Relaxed structures: Pbca ZnAs(100) on Fm-3m TmN(100)

1 cell of ZnAs(100) on 5 of TmN(100), with [001] along [01-3]; the film is strained by +4.7% and +0.3% in the plane and −1.7% along its normal. The learned potential PET-MAD placed the film on the substrate, for up to three pairs of terminations. DFT then relaxed up to 6 Å on each side of the interface, with the rest of the substrate held and the rest of the film rigid, and the same atoms of each slab alone.

The interface (32 As, 50 N, 50 Tm and 32 Zn atoms), relaxed in r2SCAN+rVV10:
164
Lattice="3.3775 6.755 0 -6.755 3.3775 0 0 0 60.48" pbc="T T F"
Tm -1.689 1.687 7.333
Tm -5.066 5.064 7.333
Tm -1.689 5.064 7.333
Tm 1.689 5.064 7.333
Tm -1.689 8.442 7.333
N -3.381 3.375 7.385
N -0.003 3.375 7.385
N -3.381 6.753 7.385
N -0.003 6.753 7.385
N 3.374 6.753 7.385
N -1.692 1.689 9.735
N -5.069 5.067 9.735
N -1.692 5.067 9.735
N 1.686 5.067 9.735
N -1.692 8.444 9.735
Tm -6.754 3.377 9.754
Tm -3.376 3.377 9.754
Tm 0.001 3.377 9.754
Tm -3.376 6.754 9.754
Tm 0.001 6.754 9.754
N 0 0 12.246
Tm -1.689 1.689 12.246
N -3.377 3.377 12.246
N 0 3.378 12.246
Tm -5.066 5.066 12.246
Tm -1.689 5.066 12.246
Tm 1.689 5.066 12.246
N -3.377 6.755 12.246
N 0 6.755 12.246
Tm -1.689 8.444 12.246
Tm 0 0 14.634
N -1.689 1.689 14.634
Tm -3.377 3.377 14.634
Tm 0 3.378 14.634
N -5.066 5.066 14.634
N -1.689 5.066 14.634
N 1.689 5.066 14.634
Tm -3.377 6.755 14.634
Tm 0 6.755 14.634
N -1.689 8.444 14.634
N 0 0 17.022
Tm -1.689 1.689 17.022
N -3.377 3.377 17.022
N 0 3.378 17.022
Tm -5.066 5.066 17.022
Tm -1.689 5.066 17.022
Tm 1.689 5.066 17.022
N -3.377 6.755 17.022
N 0 6.755 17.022
Tm -1.689 8.444 17.022
Tm 0 0 19.41
N -1.689 1.689 19.41
Tm -3.377 3.377 19.41
Tm 0 3.378 19.41
N -5.066 5.066 19.41
N -1.689 5.066 19.41
N 1.689 5.066 19.41
Tm -3.377 6.755 19.41
Tm 0 6.755 19.41
N -1.689 8.444 19.41
N 0 0 21.799
Tm -1.689 1.689 21.799
N -3.377 3.377 21.799
N 0 3.378 21.799
Tm -5.066 5.066 21.799
Tm -1.689 5.066 21.799
Tm 1.689 5.066 21.799
N -3.377 6.755 21.799
N 0 6.755 21.799
Tm -1.689 8.444 21.799
Tm 0 0 24.187
N -1.689 1.689 24.187
Tm -3.377 3.377 24.187
Tm 0 3.378 24.187
N -5.066 5.066 24.187
N -1.689 5.066 24.187
N 1.689 5.066 24.187
Tm -3.377 6.755 24.187
Tm 0 6.755 24.187
N -1.689 8.444 24.187
Tm -1.695 1.686 26.567
N -3.385 3.389 26.585
N -0.014 3.383 26.589
Tm -5.065 5.051 26.569
Tm -1.697 5.065 26.58
Tm 1.676 5.08 26.565
N -3.364 6.741 26.596
N -0.006 6.75 26.587
N 3.37 6.751 26.581
Tm -1.7 8.432 26.575
N -1.708 1.732 28.812
N 1.697 5.01 28.813
Tm -3.456 3.311 28.935
Tm 0.03 3.326 28.897
N -5.104 5.062 28.85
N -1.615 5.115 28.908
Tm -3.437 6.807 28.924
Tm 3.356 6.757 28.949
N -1.702 8.451 28.88
Tm 0.04 6.774 28.965
As -2.052 4.873 30.81
As 1.586 7.013 31.458
Zn -3.286 6.452 32.389
Zn 0.247 0.862 32.583
Zn -0.429 4.104 32.579
Zn -0.126 8.287 32.72
As 1.862 5.027 32.943
As -4.174 3.986 32.963
As -1.515 6.762 34.213
As -0.921 2.267 34.3
Zn 2.896 6.391 34.923
Zn -3.85 5.554 34.962
Zn -3.18 3.061 35.208
Zn 0.416 5.476 35.182
As -1.878 8.548 35.845
As 0.756 3.077 35.865
As -2.586 4.717 37.078
As 1.491 6.898 37.076
Zn 0.305 1.287 37.639
Zn -2.978 7.152 37.639
Zn -0.4 3.869 38.034
Zn -0.497 8.132 38.032
As -4.266 3.812 38.598
As 1.791 5.011 38.594
As -0.887 2.122 39.857
As -1.586 6.699 39.86
Zn -3.776 5.556 40.421
Zn 2.881 6.442 40.423
Zn -3.068 2.975 40.815
Zn 0.402 5.46 40.813
As 0.793 3.026 41.379
As -1.883 8.586 41.379
As -2.586 4.717 42.642
As 1.491 6.898 42.641
Zn 0.305 1.287 43.204
Zn -2.978 7.152 43.204
Zn -0.4 3.869 43.599
Zn -0.497 8.132 43.597
As -4.266 3.812 44.162
As 1.791 5.011 44.159
As -0.887 2.122 45.422
As -1.586 6.699 45.424
Zn -3.776 5.556 45.986
Zn 2.881 6.442 45.987
Zn -3.068 2.975 46.38
Zn 0.402 5.46 46.377
As 0.793 3.026 46.944
As -1.883 8.586 46.944
As -2.579 4.736 48.17
As 1.51 6.911 48.169
Zn 0.312 1.289 48.805
Zn -2.989 7.158 48.805
Zn -0.419 3.841 49.075
Zn -0.507 8.101 49.073
As -4.22 3.854 49.745
As 1.791 5.071 49.749
As -0.776 2.141 51.094
As -1.647 6.794 51.096
Zn -3.993 5.851 51.338
Zn -3.502 9.831 51.334
Zn -3.169 2.488 51.616
Zn 0.068 5.099 51.624
As 0.825 3.082 52.707
As -1.857 8.643 52.707

The strained slab of Pbca ZnAs(100) alone (32 As and 32 Zn atoms), relaxed in r2SCAN+rVV10:
64
Lattice="3.3775 6.755 0 -6.755 3.3775 0 0 0 34.56" pbc="T T F"
As -2.689 4.748 6.569
As 1.434 6.909 6.57
Zn 0.099 0.803 7.668
Zn -3.396 6.772 7.666
Zn -0.773 4.135 7.966
Zn -0.206 8.074 7.967
As -4.278 3.777 8.197
As 1.61 5.055 8.197
As -0.972 2.13 9.554
As -1.693 6.711 9.553
Zn -3.921 5.463 10.175
Zn 2.743 6.353 10.176
Zn -3.194 2.937 10.492
Zn 0.285 5.416 10.493
As 0.677 3 11.119
As -1.984 8.554 11.118
As -2.699 4.678 12.348
As 1.378 6.859 12.347
Zn 0.192 1.248 12.91
Zn -3.091 7.112 12.91
Zn -0.513 3.83 13.304
Zn -0.61 8.093 13.302
As -4.379 3.773 13.868
As 1.678 4.972 13.865
As -0.999 2.083 15.127
As -1.699 6.66 15.13
Zn -3.889 5.517 15.691
Zn 2.768 6.403 15.693
Zn -3.181 2.936 16.085
Zn 0.289 5.42 16.083
As 0.681 2.987 16.649
As -1.996 8.547 16.649
As -2.699 4.678 17.913
As 1.378 6.859 17.911
Zn 0.192 1.248 18.475
Zn -3.091 7.112 18.474
Zn -0.513 3.83 18.869
Zn -0.61 8.093 18.867
As -4.379 3.773 19.433
As 1.678 4.972 19.43
As -0.999 2.083 20.692
As -1.699 6.66 20.695
Zn -3.889 5.517 21.256
Zn 2.768 6.403 21.258
Zn 0.289 5.42 21.648
Zn -3.181 2.936 21.65
As 0.681 2.987 22.214
As -1.996 8.547 22.214
As -2.691 4.697 23.44
As 1.397 6.872 23.44
Zn 0.199 1.25 24.075
Zn -3.102 7.119 24.076
Zn -0.531 3.802 24.345
Zn -0.62 8.062 24.344
As -4.333 3.815 25.016
As 1.678 5.031 25.02
As -0.889 2.102 26.365
As -1.76 6.755 26.366
Zn -4.106 5.812 26.608
Zn 3.14 6.414 26.604
Zn -3.282 2.449 26.886
Zn -0.045 5.06 26.895
As 0.712 3.043 27.977
As -1.97 8.604 27.978
